Crystal record: Ca4NiS6 (R-3c)

This crystal was derived from Ca4NiO6 (R-3c; itself a constructed crystal) by replacing O by S.

Method
VASP relaxed the cell in r2SCAN, with PBE PAW potentials (S, Ca_sv, Ni), a 520 eV cutoff, Gaussian smearing of 0.02 eV. That geometry also served for the hybrid HSE06 (VASP). A copy was also relaxed with PBEsol (VASP) and the machine-learned potential PET-OMAD-S.

Computing times, on virtual CPUs of a shared Intel Xeon server
Method | k-points | One run
r2SCAN (VASP) | 3×3×3 | 4.1 min on 6 CPUs
PBEsol (VASP) | 3×3×3 | 3.9 min on 2 CPUs
SCAN+rVV10 (VASP) | 3×3×3 | 2.7 min on 16 CPUs
HSE06 (VASP) | 2×2×2 | 5.7 min on 12 CPUs
PET-OMAD-S | n/a | under 1 s on 1 CPU
One run is the wall time to compute the 22-atom cell from scratch, at fixed geometry with those k-points, plus any analysis of its bands, orbitals and charges, which differs between methods.

The properties listed below are for a state with no moment on Ni. The formation energy's elemental references include the S8 molecule.

Structure
data_Ca4NiS6
_symmetry_space_group_name_H-M 'R-3c'
_symmetry_Int_Tables_number 167
_cell_length_a 10.923
_cell_length_b 10.923
_cell_length_c 13.441
_cell_angle_alpha 90
_cell_angle_beta 90
_cell_angle_gamma 120
loop_
_atom_site_label
_atom_site_fract_x
_atom_site_fract_y
_atom_site_fract_z
S1 0.1954 0.0489 0.101
Ca1 0 0 0.25
Ca2 0 0.4052 0.25
Ni1 0 0 0

Ni has 6 S at 2.35 Å.

Properties
Band gap (eV): r2SCAN gives 0.51, HSE06 gives 1.01, PBEsol gives 0.28
Formation energy (eV/atom): r2SCAN gives −1.716, PBEsol gives −1.547
Volume per atom (Å³): r2SCAN gives 21.04, PBEsol gives 20.19, PET-OMAD-S gives 20.07
Bulk modulus (GPa): r2SCAN gives 50, PBEsol gives 52, PET-OMAD-S gives 51
Harmonic-mean electron mass (m_e): r2SCAN gives 0.402
Harmonic-mean hole mass (m_e): r2SCAN gives 0.66
Shear modulus (GPa): r2SCAN gives 26, PBEsol gives 24, PET-OMAD-S gives 26

In r2SCAN the gap is direct; the valence edge is mainly S p; the conduction edge is mainly Ni d and S p.

Stability
At 0 K, PBEsol finds no imaginary vibration at the zone centre.